Relaxed surfaces of IrCo3 (R-3m)

Miller indices refer to the conventional cell with roughly a = 5.2 Å, c = 73.9 Å. A slab's termination, or an adsorbate's site, needn't be the most stable one. Unless it was free, the lattice is the bulk crystal's, which may come from another functional.

A (0001) slab (72 Co and 24 Ir atoms), relaxed in r2SCAN:
96
Lattice="5.1774 0 0 -2.5887 4.4838 0 0 0 61.2126" pbc="T T F"
Ir 1.295 0.747 7.188
Ir 3.883 0.747 7.188
Ir 0 2.989 7.187
Ir 2.589 2.989 7.188
Co 0 1.493 9.269
Co 2.589 1.495 9.275
Co -1.296 3.737 9.269
Co 1.296 3.737 9.269
Co 1.289 0.744 11.249
Co 3.888 0.744 11.249
Co 0 2.989 11.23
Co 2.589 2.995 11.249
Co -1.271 2.255 13.211
Co 1.271 2.255 13.211
Co 0 4.457 13.211
Co 0 0 13.26
Co 0 1.522 15.22
Co -1.27 3.723 15.22
Co 1.27 3.723 15.22
Ir 2.589 1.495 15.255
Ir 0 0 17.277
Co -1.258 2.263 17.295
Co 1.258 2.263 17.295
Co 0 4.442 17.295
Co 0 1.536 19.319
Ir 2.589 1.495 19.336
Co -1.259 3.716 19.319
Co 1.259 3.716 19.319
Ir 0 0 21.361
Co -1.271 2.256 21.395
Co 1.271 2.256 21.395
Co 0 4.457 21.395
Co 0 1.521 23.401
Co 2.589 1.495 23.351
Co -1.271 3.723 23.401
Co 1.271 3.723 23.401
Co 1.299 0.75 25.368
Co 3.878 0.75 25.368
Co 0 2.989 25.39
Co 2.589 2.984 25.368
Co 0 0 27.32
Co 2.589 0.005 27.321
Co 1.299 2.239 27.321
Co 3.878 2.239 27.321
Ir 1.295 0.748 29.445
Ir 3.882 0.748 29.445
Ir 0 2.989 29.418
Ir 2.589 2.988 29.445
Ir 0 1.496 31.768
Ir 2.589 1.495 31.795
Ir -1.293 3.736 31.768
Ir 1.293 3.736 31.768
Co 0 0 33.893
Co -1.29 2.245 33.891
Co 1.29 2.245 33.891
Co 0 4.478 33.891
Co 0 1.5 35.845
Co 2.589 1.495 35.823
Co -1.29 3.734 35.845
Co 1.29 3.734 35.845
Co 1.318 0.761 37.811
Co 3.86 0.761 37.811
Co 2.589 2.962 37.811
Co 0 2.989 37.862
Co 2.589 0.027 39.818
Co 1.318 2.228 39.818
Co 3.859 2.228 39.818
Ir 0 0 39.852
Co 1.33 0.768 41.894
Co 3.847 0.768 41.894
Co 2.589 2.948 41.894
Ir 0 2.989 41.877
Ir 0 0 43.935
Co 2.589 0.042 43.918
Co 1.33 2.221 43.918
Co 3.847 2.221 43.918
Co 1.318 0.761 45.993
Co 3.859 0.761 45.993
Ir 0 2.989 45.958
Co 2.589 2.962 45.993
Co 0 0 47.953
Co 2.589 0.027 48.002
Co 1.317 2.229 48.002
Co 3.86 2.229 48.002
Co 0 1.489 49.963
Co 2.589 1.495 49.983
Co -1.3 3.74 49.963
Co 1.3 3.74 49.963
Co 1.293 0.747 51.943
Co 3.884 0.747 51.943
Co 0 2.989 51.938
Co 2.589 2.991 51.943
Ir 0 1.495 54.024
Ir 2.589 1.495 54.025
Ir -1.294 3.736 54.024
Ir 1.294 3.736 54.024

A (0001) slab with H added as an adsorbate (72 Co, 1 H and 24 Ir atoms, net moment 0.1 μB), relaxed in r2SCAN with the first 88 atoms held:
97
Lattice="5.1774 0 0 -2.5887 4.4838 0 0 0 61.2126" pbc="T T F"
Ir 1.295 0.747 5.938
Ir 3.883 0.747 5.938
Ir 0 2.989 5.937
Ir 2.589 2.989 5.938
Co 0 1.493 8.019
Co 2.589 1.495 8.025
Co -1.296 3.737 8.019
Co 1.296 3.737 8.019
Co 1.289 0.744 9.999
Co 3.888 0.744 9.999
Co 0 2.989 9.98
Co 2.589 2.995 9.999
Co 0 0 12.01
Co -1.271 2.255 11.961
Co 1.271 2.255 11.961
Co 0 4.457 11.961
Co 0 1.522 13.97
Ir 2.589 1.495 14.005
Co -1.27 3.723 13.97
Co 1.27 3.723 13.97
Ir 0 0 16.027
Co -1.258 2.263 16.045
Co 1.258 2.263 16.045
Co 0 4.442 16.045
Co 0 1.536 18.069
Ir 2.589 1.495 18.086
Co -1.259 3.716 18.069
Co 1.259 3.716 18.069
Ir 0 0 20.111
Co -1.271 2.256 20.145
Co 1.271 2.256 20.145
Co 0 4.457 20.145
Co 2.589 1.495 22.101
Co 0 1.521 22.151
Co -1.271 3.723 22.151
Co 1.271 3.723 22.151
Co 1.299 0.75 24.118
Co 3.878 0.75 24.118
Co 0 2.989 24.14
Co 2.589 2.984 24.118
Co 0 0 26.07
Co 2.589 0.005 26.071
Co 1.299 2.239 26.071
Co 3.878 2.239 26.071
Ir 1.295 0.748 28.195
Ir 3.882 0.748 28.195
Ir 0 2.989 28.168
Ir 2.589 2.988 28.195
Ir 0 1.496 30.518
Ir 2.589 1.495 30.545
Ir -1.293 3.736 30.518
Ir 1.293 3.736 30.518
Co 0 0 32.643
Co -1.29 2.245 32.641
Co 1.29 2.245 32.641
Co 0 4.478 32.641
Co 0 1.5 34.595
Co 2.589 1.495 34.573
Co -1.29 3.734 34.595
Co 1.29 3.734 34.595
Co 1.318 0.761 36.561
Co 3.86 0.761 36.561
Co 0 2.989 36.612
Co 2.589 2.962 36.561
Ir 0 0 38.602
Co 2.589 0.027 38.568
Co 1.318 2.228 38.568
Co 3.859 2.228 38.568
Co 1.33 0.768 40.644
Co 3.847 0.768 40.644
Co 2.589 2.948 40.644
Ir 0 2.989 40.627
Ir 0 0 42.685
Co 2.589 0.042 42.668
Co 1.33 2.221 42.668
Co 3.847 2.221 42.668
Co 1.318 0.761 44.743
Co 3.859 0.761 44.743
Ir 0 2.989 44.708
Co 2.589 2.962 44.743
Co 0 0 46.703
Co 2.589 0.027 46.752
Co 1.317 2.229 46.752
Co 3.86 2.229 46.752
Co 0 1.489 48.713
Co 2.589 1.495 48.733
Co -1.3 3.74 48.713
Co 1.3 3.74 48.713
Co 1.273 0.735 50.696
Co 3.904 0.735 50.696
Co 0 2.989 50.65
Co 2.589 3.013 50.696
Ir 2.589 1.495 52.685
Ir 0 1.526 52.818
Ir -1.267 3.721 52.818
Ir 1.267 3.721 52.818
H 0 0 53.854

A (0001) slab with H added as an adsorbate (72 Co, 1 H and 24 Ir atoms, net moment 0.6 μB), relaxed in r2SCAN with the first 88 atoms held:
97
Lattice="5.1774 0 0 -2.5887 4.4838 0 0 0 61.2126" pbc="T T F"
Ir 1.295 0.747 5.938
Ir 3.883 0.747 5.938
Ir 0 2.989 5.937
Ir 2.589 2.989 5.938
Co 0 1.493 8.019
Co 2.589 1.495 8.025
Co -1.296 3.737 8.019
Co 1.296 3.737 8.019
Co 1.289 0.744 9.999
Co 3.888 0.744 9.999
Co 0 2.989 9.98
Co 2.589 2.995 9.999
Co 0 0 12.01
Co -1.271 2.255 11.961
Co 1.271 2.255 11.961
Co 0 4.457 11.961
Co 0 1.522 13.97
Ir 2.589 1.495 14.005
Co -1.27 3.723 13.97
Co 1.27 3.723 13.97
Ir 0 0 16.027
Co -1.258 2.263 16.045
Co 1.258 2.263 16.045
Co 0 4.442 16.045
Co 0 1.536 18.069
Ir 2.589 1.495 18.086
Co -1.259 3.716 18.069
Co 1.259 3.716 18.069
Ir 0 0 20.111
Co -1.271 2.256 20.145
Co 1.271 2.256 20.145
Co 0 4.457 20.145
Co 2.589 1.495 22.101
Co 0 1.521 22.151
Co -1.271 3.723 22.151
Co 1.271 3.723 22.151
Co 1.299 0.75 24.118
Co 3.878 0.75 24.118
Co 0 2.989 24.14
Co 2.589 2.984 24.118
Co 0 0 26.07
Co 2.589 0.005 26.071
Co 1.299 2.239 26.071
Co 3.878 2.239 26.071
Ir 1.295 0.748 28.195
Ir 3.882 0.748 28.195
Ir 0 2.989 28.168
Ir 2.589 2.988 28.195
Ir 0 1.496 30.518
Ir 2.589 1.495 30.545
Ir -1.293 3.736 30.518
Ir 1.293 3.736 30.518
Co 0 0 32.643
Co -1.29 2.245 32.641
Co 1.29 2.245 32.641
Co 0 4.478 32.641
Co 0 1.5 34.595
Co 2.589 1.495 34.573
Co -1.29 3.734 34.595
Co 1.29 3.734 34.595
Co 1.318 0.761 36.561
Co 3.86 0.761 36.561
Co 0 2.989 36.612
Co 2.589 2.962 36.561
Ir 0 0 38.602
Co 2.589 0.027 38.568
Co 1.318 2.228 38.568
Co 3.859 2.228 38.568
Co 1.33 0.768 40.644
Co 3.847 0.768 40.644
Co 2.589 2.948 40.644
Ir 0 2.989 40.627
Ir 0 0 42.685
Co 2.589 0.042 42.668
Co 1.33 2.221 42.668
Co 3.847 2.221 42.668
Co 1.318 0.761 44.743
Co 3.859 0.761 44.743
Ir 0 2.989 44.708
Co 2.589 2.962 44.743
Co 0 0 46.703
Co 2.589 0.027 46.752
Co 1.317 2.229 46.752
Co 3.86 2.229 46.752
Co 0 1.489 48.713
Co 2.589 1.495 48.733
Co -1.3 3.74 48.713
Co 1.3 3.74 48.713
Co 1.292 0.715 50.677
Co 3.885 0.715 50.677
Co 0 3.024 50.711
Co 2.589 2.994 50.68
Ir 0 1.482 52.679
Ir 2.589 1.504 52.676
Ir -1.327 3.742 52.972
Ir 1.327 3.742 52.972
H 0 3.698 54.124

A (0001) slab with S added as an adsorbate (72 Co, 24 Ir and 1 S atoms, net moment 1.1 μB), relaxed in r2SCAN with the first 88 atoms held:
97
Lattice="5.1774 0 0 -2.5887 4.4838 0 0 0 61.2126" pbc="T T F"
Ir 1.295 0.747 5.938
Ir 3.883 0.747 5.938
Ir 0 2.989 5.937
Ir 2.589 2.989 5.938
Co 0 1.493 8.019
Co 2.589 1.495 8.025
Co -1.296 3.737 8.019
Co 1.296 3.737 8.019
Co 1.289 0.744 9.999
Co 3.888 0.744 9.999
Co 0 2.989 9.98
Co 2.589 2.995 9.999
Co 0 0 12.01
Co -1.271 2.255 11.961
Co 1.271 2.255 11.961
Co 0 4.457 11.961
Co 0 1.522 13.97
Ir 2.589 1.495 14.005
Co -1.27 3.723 13.97
Co 1.27 3.723 13.97
Ir 0 0 16.027
Co -1.258 2.263 16.045
Co 1.258 2.263 16.045
Co 0 4.442 16.045
Co 0 1.536 18.069
Ir 2.589 1.495 18.086
Co -1.259 3.716 18.069
Co 1.259 3.716 18.069
Ir 0 0 20.111
Co -1.271 2.256 20.145
Co 1.271 2.256 20.145
Co 0 4.457 20.145
Co 2.589 1.495 22.101
Co 0 1.521 22.151
Co -1.271 3.723 22.151
Co 1.271 3.723 22.151
Co 1.299 0.75 24.118
Co 3.878 0.75 24.118
Co 0 2.989 24.14
Co 2.589 2.984 24.118
Co 0 0 26.07
Co 2.589 0.005 26.071
Co 1.299 2.239 26.071
Co 3.878 2.239 26.071
Ir 1.295 0.748 28.195
Ir 3.882 0.748 28.195
Ir 0 2.989 28.168
Ir 2.589 2.988 28.195
Ir 0 1.496 30.518
Ir 2.589 1.495 30.545
Ir -1.293 3.736 30.518
Ir 1.293 3.736 30.518
Co 0 0 32.643
Co -1.29 2.245 32.641
Co 1.29 2.245 32.641
Co 0 4.478 32.641
Co 0 1.5 34.595
Co 2.589 1.495 34.573
Co -1.29 3.734 34.595
Co 1.29 3.734 34.595
Co 1.318 0.761 36.561
Co 3.86 0.761 36.561
Co 0 2.989 36.612
Co 2.589 2.962 36.561
Ir 0 0 38.602
Co 2.589 0.027 38.568
Co 1.318 2.228 38.568
Co 3.859 2.228 38.568
Co 1.33 0.768 40.644
Co 3.847 0.768 40.644
Co 2.589 2.948 40.644
Ir 0 2.989 40.627
Ir 0 0 42.685
Co 2.589 0.042 42.668
Co 1.33 2.221 42.668
Co 3.847 2.221 42.668
Co 1.318 0.761 44.743
Co 3.859 0.761 44.743
Ir 0 2.989 44.708
Co 2.589 2.962 44.743
Co 0 0 46.703
Co 2.589 0.027 46.752
Co 1.317 2.229 46.752
Co 3.86 2.229 46.752
Co 0 1.489 48.713
Co 2.589 1.495 48.733
Co -1.3 3.74 48.713
Co 1.3 3.74 48.713
Co 1.296 0.748 50.712
Co 3.885 0.783 50.664
Co -0.024 2.975 50.656
Co 2.62 2.973 50.664
Ir 1.289 3.733 52.611
Ir -0.05 1.518 52.871
Ir 2.625 1.516 52.891
Ir -1.299 3.681 52.871
S 1.274 0.735 54.551

A (0001) slab with S added as an adsorbate (72 Co, 24 Ir and 1 S atoms, net moment 1 μB), relaxed in r2SCAN with the first 88 atoms held:
97
Lattice="5.1774 0 0 -2.5887 4.4838 0 0 0 61.2126" pbc="T T F"
Ir 1.295 0.747 5.938
Ir 3.883 0.747 5.938
Ir 0 2.989 5.937
Ir 2.589 2.989 5.938
Co 0 1.493 8.019
Co 2.589 1.495 8.025
Co -1.296 3.737 8.019
Co 1.296 3.737 8.019
Co 1.289 0.744 9.999
Co 3.888 0.744 9.999
Co 0 2.989 9.98
Co 2.589 2.995 9.999
Co 0 0 12.01
Co -1.271 2.255 11.961
Co 1.271 2.255 11.961
Co 0 4.457 11.961
Co 0 1.522 13.97
Ir 2.589 1.495 14.005
Co -1.27 3.723 13.97
Co 1.27 3.723 13.97
Ir 0 0 16.027
Co -1.258 2.263 16.045
Co 1.258 2.263 16.045
Co 0 4.442 16.045
Co 0 1.536 18.069
Ir 2.589 1.495 18.086
Co -1.259 3.716 18.069
Co 1.259 3.716 18.069
Ir 0 0 20.111
Co -1.271 2.256 20.145
Co 1.271 2.256 20.145
Co 0 4.457 20.145
Co 2.589 1.495 22.101
Co 0 1.521 22.151
Co -1.271 3.723 22.151
Co 1.271 3.723 22.151
Co 1.299 0.75 24.118
Co 3.878 0.75 24.118
Co 0 2.989 24.14
Co 2.589 2.984 24.118
Co 0 0 26.07
Co 2.589 0.005 26.071
Co 1.299 2.239 26.071
Co 3.878 2.239 26.071
Ir 1.295 0.748 28.195
Ir 3.882 0.748 28.195
Ir 0 2.989 28.168
Ir 2.589 2.988 28.195
Ir 0 1.496 30.518
Ir 2.589 1.495 30.545
Ir -1.293 3.736 30.518
Ir 1.293 3.736 30.518
Co 0 0 32.643
Co -1.29 2.245 32.641
Co 1.29 2.245 32.641
Co 0 4.478 32.641
Co 0 1.5 34.595
Co 2.589 1.495 34.573
Co -1.29 3.734 34.595
Co 1.29 3.734 34.595
Co 1.318 0.761 36.561
Co 3.86 0.761 36.561
Co 0 2.989 36.612
Co 2.589 2.962 36.561
Ir 0 0 38.602
Co 2.589 0.027 38.568
Co 1.318 2.228 38.568
Co 3.859 2.228 38.568
Co 1.33 0.768 40.644
Co 3.847 0.768 40.644
Co 2.589 2.948 40.644
Ir 0 2.989 40.627
Ir 0 0 42.685
Co 2.589 0.042 42.668
Co 1.33 2.221 42.668
Co 3.847 2.221 42.668
Co 1.318 0.761 44.743
Co 3.859 0.761 44.743
Ir 0 2.989 44.708
Co 2.589 2.962 44.743
Co 0 0 46.703
Co 2.589 0.027 46.752
Co 1.317 2.229 46.752
Co 3.86 2.229 46.752
Co 0 1.489 48.713
Co 2.589 1.495 48.733
Co -1.3 3.74 48.713
Co 1.3 3.74 48.713
Co 1.297 0.749 50.637
Co 3.9 0.777 50.688
Co -0.021 2.977 50.691
Co 2.623 2.989 50.688
Ir 1.293 3.736 52.651
Ir 2.553 1.474 52.784
Ir 0.028 1.47 52.888
Ir -1.302 3.773 52.888
S 3.835 2.214 54.55
